Relaxed structures: MoW on amorphous HfSiO4

The learned potential PET-MAD made the oxide and the electrode by melting and quenching. DFT then relaxed the atoms toward forces of 0.1 eV/Å.

A periodic stack of oxide and electrode (Hf19Mo39O76Si19W38), relaxed in r2SCAN:
191
Lattice="10.5 0 0 0 10.5 0 0 0 26.2747" pbc="T T T"
O 6.141 3.549 0.006
O 8.16 5.123 0.116
Si 7.34 6.546 0.108
Si 7.768 3.538 0.189
O 4.238 8.255 0.171
Si 3.732 9.8 0.242
Si 4.58 3.968 0.268
O 4.137 5.547 0.308
O 8.218 7.829 0.527
O 0.842 5.795 0.815
O 7.49 0.175 0.862
Si 0.716 10.111 0.91
O 4.773 0.265 1.036
Si 4.616 6.918 1.072
O 2.37 10.028 1.195
O 6.194 6.602 1.284
O 8.433 2.967 1.54
O 10.443 8.932 1.661
O 0.45 0.957 1.762
O 4.288 3.393 1.754
Si 6.158 0.333 1.888
Hf 8.514 9.07 2.02
O 1.377 3.103 2.318
O 3.903 7.198 2.47
Hf 1.211 5.057 2.603
O 6.379 9.384 2.65
Hf 9.856 2.458 2.792
Hf 2.211 1.081 3.043
O 6.06 1.462 3.004
O 8.866 0.343 3.308
Si 4.149 3.687 3.319
O 10.089 4.381 3.588
O 3.115 4.894 3.563
O 8.258 7.959 3.673
O 1.438 6.696 3.851
O 3.647 2.259 3.971
O 5.471 3.947 4.223
O 2.516 10.187 4.243
O 0.682 1.556 4.317
Hf 3.709 6.838 4.421
O 5.83 6.729 4.452
O 8.6 2.499 4.596
Hf 6.278 8.687 4.553
Si 8.409 0.866 4.765
Hf 5.556 1.894 5.034
O 4.415 8.725 5.039
O 6.942 0.31 5.182
O 8.249 5.817 5.243
Si 8.646 7.384 5.153
Si 0.939 6.904 5.381
O 10.147 7.872 5.465
Hf 9.527 4.188 5.752
Si 0.403 1.294 5.902
O 2.282 7.654 5.921
O 9.444 0.508 5.992
Hf 6.157 5.167 5.95
O 0.54 5.501 6.038
O 4.23 5.77 6.139
O 7.595 8.247 6.059
O 4.436 0.761 6.261
Hf 3.035 9.677 6.263
O 6.399 3.164 6.355
O 0.365 2.804 6.469
O 1.442 0.344 6.625
Mo 3.488 6.74 7.829
Mo 7.752 3.549 8.079
Mo 7.843 8.653 8.163
Mo 4.529 0.687 8.344
Mo 9.017 0.596 8.397
Mo 9.078 5.847 8.416
W 10.375 3.048 8.576
Mo 0 8.33 8.706
Mo 1.153 0.219 8.835
W 1.21 5.483 8.877
Mo 2.568 2.648 9.223
Mo 3.413 9.218 9.199
Mo 3.883 5.034 9.541
W 5.293 7.446 9.509
Mo 5.311 2.417 9.842
Mo 6.609 4.845 9.935
W 6.471 10.057 9.902
Mo 7.927 1.972 10.244
W 7.952 7.281 10.286
W 9.266 4.485 10.57
W 9.289 9.706 10.562
Mo 0.087 1.661 10.874
W 0.132 6.906 10.856
W 1.438 4.082 11.121
W 1.453 9.365 11.203
W 2.793 1.245 11.369
W 2.802 6.595 11.364
Mo 4.125 8.976 11.739
Mo 4.112 3.735 11.751
W 5.449 0.954 12.013
W 5.475 6.202 12.021
Mo 6.798 3.426 12.325
W 6.78 8.679 12.275
W 8.097 0.609 12.597
W 8.134 5.873 12.607
Mo 9.438 3.032 12.877
W 9.454 8.32 12.892
W 0.299 0.251 13.186
W 0.307 5.502 13.153
W 1.615 2.679 13.435
Mo 1.654 7.959 13.44
W 2.979 5.146 13.709
Mo 2.967 10.397 13.752
W 4.28 2.323 14.025
W 4.333 7.582 14.04
Mo 5.625 4.758 14.303
W 5.627 10.01 14.366
Mo 6.981 7.206 14.647
W 6.943 1.979 14.669
W 8.295 4.44 14.93
W 8.301 9.7 14.934
W 9.69 6.963 15.148
W 9.605 1.643 15.249
W 0.497 4.093 15.417
Mo 0.498 9.38 15.526
Mo 1.861 6.554 15.696
Mo 1.827 1.298 15.8
Mo 3.159 3.743 16.029
Mo 3.131 8.969 16.076
Mo 4.458 0.918 16.351
W 4.535 6.163 16.357
W 5.805 3.366 16.715
W 5.825 8.637 16.679
W 7.192 5.849 16.83
W 7.15 0.592 17.041
Mo 8.521 8.355 17.12
Mo 8.506 3.006 17.243
Mo 9.91 5.621 17.282
Mo 9.832 0.216 17.488
Mo 0.645 2.86 17.675
Mo 2.075 5.266 17.876
W 0.692 7.909 17.913
Mo 2.041 10.492 18.124
W 3.269 7.572 18.174
Mo 3.243 2.307 18.39
Mo 4.604 10.083 18.482
Mo 5.835 1.907 18.832
O 9.587 3.329 19.368
Si 9.049 4.96 19.401
O 0.377 0.438 19.543
O 0.13 7.916 19.77
O 7.643 5.109 20.21
O 2.567 2.144 20.383
Hf 0.897 3.446 20.411
O 10.325 5.361 20.707
O 8.658 0.071 20.891
O 7.024 2.162 20.855
Si 10.223 0.513 21.017
O 4.819 3.438 20.986
Si 0.308 6.946 21.033
Si 7.432 0.803 21.643
O 10.284 2.115 21.614
Si 3.57 2.648 21.573
Hf 6.678 4.142 21.563
O 1.837 6.827 21.571
O 6.134 10.373 21.878
O 2.436 3.709 22.206
O 9.912 7.566 22.217
O 0.391 10.223 22.25
O 3.906 1.559 22.732
O 7.398 7.442 22.74
O 2.879 9.371 22.732
O 8.239 4.004 22.79
O 5.67 5.44 22.768
O 8.079 1.228 23.145
Hf 2.805 7.35 23.172
Hf 4.677 10.207 23.216
O 4.835 7.882 23.343
Si 8.84 7.782 23.398
Hf 9.504 2.811 23.538
Si 6.096 6.823 23.46
Hf 1.386 10.226 23.931
O 1.062 1.805 24.04
O 8.706 9.249 24.096
Hf 2.15 3.517 24.172
O 2.344 5.64 24.253
O 1.393 8.028 24.438
O 0.231 4.243 24.456
O 9.301 6.756 24.561
O 6.022 10.422 24.69
Hf 7.84 0.264 24.983
O 6.464 6.662 25.03
O 3.31 10.319 25.047
Hf 0.575 6.196 25.193
O 8.384 2.482 25.317
O 3.617 3.261 25.469
O 0.28 10.271 25.664

A periodic stack of oxide and electrode (Hf19Mo39O76Si19W38), relaxed in r2SCAN:
191
Lattice="10.5 0 0 0 10.5 0 0 0 26.3411" pbc="T T T"
O 5.945 1.169 0.139
Si 3.991 5.619 0.098
Si 9.055 6.827 0.054
Hf 5.524 3.259 0.203
O 8.674 8.42 0.313
O 9.022 0.836 0.426
Si 1.552 7.206 0.352
O 3.593 0.258 0.592
O 5.663 9.155 0.718
O 5.021 6.617 0.791
O 1.591 8.709 1.007
Si 5.116 0.131 1.107
O 3.598 4.366 1.077
Hf 1.788 0.345 1.327
O 8.73 6.223 1.554
Si 5.317 7.894 1.707
O 1.823 6.358 1.785
O 0.057 4.068 1.895
Si 8.959 1.006 2.042
O 6.061 4.027 2.014
Hf 1.931 4.028 2.27
O 2.146 2.02 2.489
O 8.075 10.234 2.518
O 0.004 0.653 2.555
O 8.497 2.448 2.58
O 6.598 7.641 2.611
Hf 8.391 8.319 2.609
O 4.054 8.351 2.614
O 5.175 0.46 2.676
Hf 8.805 4.454 2.726
Hf 2.046 7.881 3.112
O 2.309 9.962 3.302
O 0.043 8.287 3.418
Si 5.674 4.43 3.553
O 4.875 5.878 3.731
O 2.136 4.566 4.113
O 7.155 4.67 4.239
O 9.729 5.419 4.192
Hf 4.346 10.075 4.228
Hf 1.137 0.932 4.333
O 4.857 3.322 4.383
O 8.368 8.415 4.616
O 2.876 7.24 4.771
Si 4.461 6.888 4.974
Si 9.919 8.607 4.951
O 0.695 2.66 5.089
O 5.141 8.398 5.109
O 2.961 0.833 5.341
O 10.446 10.104 5.351
O 5.54 0.507 5.533
Si 1.605 3.948 5.517
Si 9.997 5.861 5.727
O 10.47 7.418 5.886
Hf 4.516 2.259 6.11
O 0.7 4.988 6.346
O 5.019 6.112 6.297
Hf 6.723 4.959 6.394
O 2.852 3.53 6.465
O 8.639 5.619 6.568
O 6.395 2.973 6.672
Mo 5.58 9.401 7.109
Mo 2.459 0.318 7.489
Mo 10.215 0.359 7.553
Mo 6.765 1.038 7.73
Mo 7.592 8.593 8.389
W 5.239 6.78 8.494
Mo 3.457 8.759 8.53
Mo 2.982 3.454 8.621
Mo 5.824 3.566 8.705
Mo 8.075 5.597 8.669
W 4.316 1.111 8.946
Mo 8.775 3.013 8.941
Mo 0.404 9.14 8.997
W 1.146 1.561 9.43
W 8.661 0.486 9.508
W 2.367 6.729 9.735
Mo 5.934 9.483 9.92
Mo 2.524 9.992 10.537
W 6.632 1.795 10.554
Mo 4.317 5.304 10.588
Mo 1.546 4.324 10.667
W 6.836 6.837 10.669
W 9.548 5.615 10.767
W 8.832 8.572 10.842
Mo 6.883 4.282 10.912
W 4.075 2.795 11.101
W 9.644 2.744 11.164
Mo 4.096 8.001 11.276
W 10.429 0.052 11.6
W 0.686 7.609 11.73
W 4.714 0.294 11.925
W 1.615 1.937 12.333
W 6.661 8.88 12.557
W 7.744 0.882 12.775
Mo 5.682 6.202 13.007
W 2.753 6.576 12.981
W 8.229 3.806 13.125
W 0.458 4.512 13.075
Mo 8.54 6.459 13.108
W 5.71 2.848 13.278
Mo 3.236 4.049 13.306
W 1.867 9.629 13.282
Mo 9.366 9.018 13.551
Mo 3.584 1.373 13.904
Mo 9.966 1.616 13.994
W 4.322 8.716 14.033
W 0.41 7.083 14.429
W 5.779 0.343 14.813
W 6.695 7.945 15
W 7.099 5.087 15.199
Mo 1.492 2.333 15.282
Mo 4.609 5.959 15.291
W 9.758 4.518 15.373
W 1.988 5.076 15.403
Mo 7.345 2.477 15.504
W 8.243 10.338 15.559
W 2.52 7.801 15.729
W 0.416 9.916 15.739
W 3.079 0.003 16.157
Mo 4.017 3.096 16.205
W 8.903 7.371 16.235
Mo 9.729 1.918 16.793
W 4.809 8.597 16.888
W 5.399 1.015 17.292
Mo 0.652 6.957 17.333
Mo 6.318 6.515 17.394
Mo 3.442 6.013 17.527
Mo 0.987 4.137 17.633
Mo 8.574 4.57 17.58
Mo 5.955 3.914 17.664
W 7.212 9.298 17.666
Mo 1.674 1.42 17.975
Mo 9.871 9.645 18.009
W 1.964 9.211 18.155
Mo 7.448 1.558 18.373
Si 3.29 3.568 18.617
Mo 8.43 7.254 18.672
Mo 9.981 2.719 19.068
O 4.782 3.82 19.466
O 2.739 2.487 19.886
O 2.922 8.689 19.949
O 4.537 0.674 20.434
O 6.945 2.258 20.401
Si 2.781 7.275 20.746
O 1.537 6.261 20.811
O 4.23 6.557 20.859
Hf 4.903 2.497 21.012
O 9.892 2.161 21.142
Hf 1.425 2.01 21.413
Hf 3.847 9.826 21.576
O 1.791 0.047 21.931
Hf 8.058 1.844 21.993
O 5.646 9.045 22.033
O 7.973 10.39 21.971
Si 1.038 5.461 22.149
O 6.577 5.946 22.109
O 1.517 3.932 22.175
Si 4.995 5.992 22.196
O 2.675 8.053 22.236
O 4.544 4.431 22.319
O 10 5.777 22.369
O 3.341 2.206 22.472
Si 7.112 9.225 22.687
O 5.989 1.803 22.75
O 8.055 7.96 22.966
Hf 8.233 5.99 23.181
O 8.204 3.759 23.285
O 1.986 5.919 23.443
O 4.4 6.806 23.535
O 0.836 1.778 23.56
Si 2.837 7.298 23.722
O 3.753 10.317 23.655
Hf 3.291 3.71 23.762
Hf 1.531 10.292 23.914
O 8.221 1.447 24.247
Hf 5.308 0.816 24.284
O 10.185 9.745 24.346
O 6.788 9.785 24.273
O 2.12 8.434 24.618
Si 8.386 3 24.721
O 4.345 2.41 24.998
Si 0.776 2.478 25.035
O 1.882 3.611 25.208
O 8.298 6.141 25.166
O 4.73 4.793 25.266
Hf 8.587 10.102 25.318
O 9.86 3.169 25.364
O 7.274 3.478 25.781
O 2.78 6.507 25.825
O 1.217 1.094 25.864
O 0.15 6.766 26.071

A periodic stack of oxide and electrode (Hf19Mo39O76Si19W38), relaxed in r2SCAN:
191
Lattice="10.5 0 0 0 10.5 0 0 0 27.4156" pbc="T T T"
Si 8.758 8.882 0.137
O 1.692 2.916 0.304
O 8.464 10.48 0.446
Hf 7.349 4.069 0.517
O 1.097 0.162 0.818
O 5.471 7.357 0.903
O 2.371 7.716 0.871
O 4.135 1.673 0.987
Hf 10.438 4.184 1.015
O 8.784 8.03 1.489
Si 7.545 0.579 1.616
O 6.984 2.13 1.562
O 5.532 4.399 1.712
Hf 4.664 9.007 1.749
Hf 1.994 1.574 1.79
O 8.635 5.012 1.767
O 6.189 10.229 1.88
O 0.533 6 2.112
Si 1.82 7.013 2.233
O 0.27 2.643 2.421
Hf 5.105 2.592 2.634
O 3.116 10.056 2.619
Hf 9.058 6.686 2.912
O 8.544 0.461 2.975
O 3.109 6.341 2.973
O 1.121 8.307 3.047
O 3.109 2.857 3.064
Hf 5.163 5.93 3.137
O 7.069 6.502 3.426
O 5.096 8.11 3.436
Si 1.975 9.563 3.687
O 1.281 0.582 3.804
O 5.897 3.895 4.144
O 8.659 8.434 4.144
Hf 10.042 1.935 4.184
O 4.802 1.42 4.258
Si 8.426 10.007 4.326
O 8.34 2.869 4.42
O 9.443 5.695 4.632
O 6.899 9.981 4.847
Hf 2.877 2.143 5.031
Hf 6.635 7.857 4.994
O 2.539 8.966 5.051
Si 7.017 3.352 5.197
O 5.088 6.333 5.176
O 9.388 0.317 5.35
O 0.871 2.802 5.357
Hf 3.525 7.445 5.863
Hf 5.338 0.382 5.987
Si 8.797 5.727 6.097
O 6.446 2.217 6.22
O 5.184 8.799 6.225
O 3.261 3.554 6.259
O 7.569 4.526 6.252
O 3.382 0.771 6.353
O 2.187 6.053 6.444
O 7.884 7.037 6.359
Hf 1.329 4.233 6.854
O 10.02 5.324 7.077
Mo 8.88 0.43 7.682
W 6.607 4.138 8.111
Mo 3.844 3.889 8.408
Mo 2.804 6.176 8.431
Mo 3.474 0.851 8.513
W 6.245 1.58 8.451
W 5.855 9.303 8.499
Mo 3.189 8.835 8.583
Mo 5.503 6.556 8.681
Mo 0.295 0.099 9.23
Mo 10.474 5.316 9.19
Mo 9.112 2.543 9.294
W 9.017 7.998 9.358
W 1.23 2.653 9.631
W 7.936 5.234 9.9
Mo 1.198 7.841 9.94
W 7.92 10.427 9.88
W 3.945 2.458 10.473
W 5.132 5.058 10.576
W 4.037 7.756 10.644
W 5.109 10.368 10.61
W 6.792 2.478 10.924
W 2.199 5.137 10.901
W 6.899 7.732 10.852
Mo 2.255 10.458 10.977
Mo 9.988 1.157 11.645
W 9.721 3.755 11.688
Mo 9.931 6.409 11.711
W 9.655 9.011 11.661
Mo 7.155 5.109 12.273
W 7.16 10.369 12.323
W 1.85 2.485 12.366
W 1.84 7.734 12.412
Mo 4.603 1.175 12.992
Mo 4.248 3.762 12.952
Mo 4.444 6.347 12.987
W 4.234 9.04 13.069
W 1.549 5.103 13.412
W 1.552 10.356 13.463
W 7.677 2.43 13.558
Mo 7.496 7.746 13.552
W 9.107 5.132 13.947
W 9.167 10.317 14.031
W 10.312 2.47 14.378
W 10.329 7.754 14.367
W 6.332 5.016 14.597
W 6.353 10.298 14.686
Mo 2.229 2.414 15.038
Mo 2.53 7.568 14.954
W 5.782 2.454 15.312
W 3.548 4.896 15.391
W 5.513 7.689 15.505
Mo 3.576 10.377 15.46
W 0.579 5.137 15.843
Mo 0.626 10.285 15.922
W 8.301 3.781 16.239
Mo 8.341 1.103 16.264
Mo 8.318 6.401 16.271
W 8.262 8.913 16.256
Mo 0.329 7.742 17.003
Mo 0.03 2.466 17.076
W 5.603 5.069 17.108
Mo 5.679 10.251 17.194
Mo 4.1 2.513 17.252
Mo 3.048 6.426 17.379
Mo 3.017 9.023 17.488
Mo 1.929 3.955 17.732
Mo 2.168 0.946 17.858
W 5.834 7.61 17.942
Mo 6.769 2.342 18.047
Mo 10.131 10.132 18.081
Mo 10.382 5.548 18.305
Mo 7.615 4.774 18.587
Mo 8.392 7.423 18.709
Mo 7.668 9.953 18.723
W 4.583 0.843 19.157
Mo 4.874 3.835 19.215
O 0.4 4.842 20.24
O 2.897 3.741 20.669
O 8.199 4.405 20.73
Si 9.241 5.748 20.7
O 8.104 7.06 20.928
O 7.564 9.84 20.851
O 5.28 0.689 21.293
Si 1.615 4.552 21.269
O 5.708 3.782 21.422
O 7.661 1.953 21.528
Si 6.87 0.567 21.65
Hf 4.2 2.441 21.658
Si 7.281 3.52 21.734
O 2.158 5.943 21.886
O 9.763 5.771 22.264
Hf 7.575 8.333 22.308
O 0.969 3.637 22.477
O 1.958 8.434 22.675
O 2.388 1.482 22.915
O 5.934 7.58 23.061
Si 2.081 6.902 23.166
O 7.088 10.373 23.159
O 7.655 3.863 23.259
O 3.403 3.701 23.429
Si 1.943 2.949 23.543
O 9.024 7.928 23.537
O 5.389 2.094 23.558
Hf 2.518 10.055 23.591
Si 9.71 6.461 23.719
O 3.496 6.739 23.987
O 4.372 9.779 24.034
O 0.795 6.545 24.142
Si 5.087 6.859 24.217
O 5.795 5.324 24.308
Hf 5.759 0.461 24.591
Si 7.362 4.673 24.624
O 8.671 5.635 24.727
Hf 4.714 3.502 24.979
O 1.406 3.017 25.052
O 1.746 9.884 25.278
O 4.07 1.659 25.719
O 6.76 3.564 25.712
O 5.32 7.452 25.69
O 3.408 4.317 26.184
Si 1.866 3.872 26.393
O 6.004 0.487 26.584
O 7.46 8.375 26.692
O 0.831 5.017 26.822
O 10.155 8.689 26.791
O 7.008 5.768 26.915
Si 6.34 7.225 26.947
Si 4.475 0.795 27.065
Hf 1.534 9.185 27.115
O 3.741 9.875 27.338
O 9.06 3.317 27.368
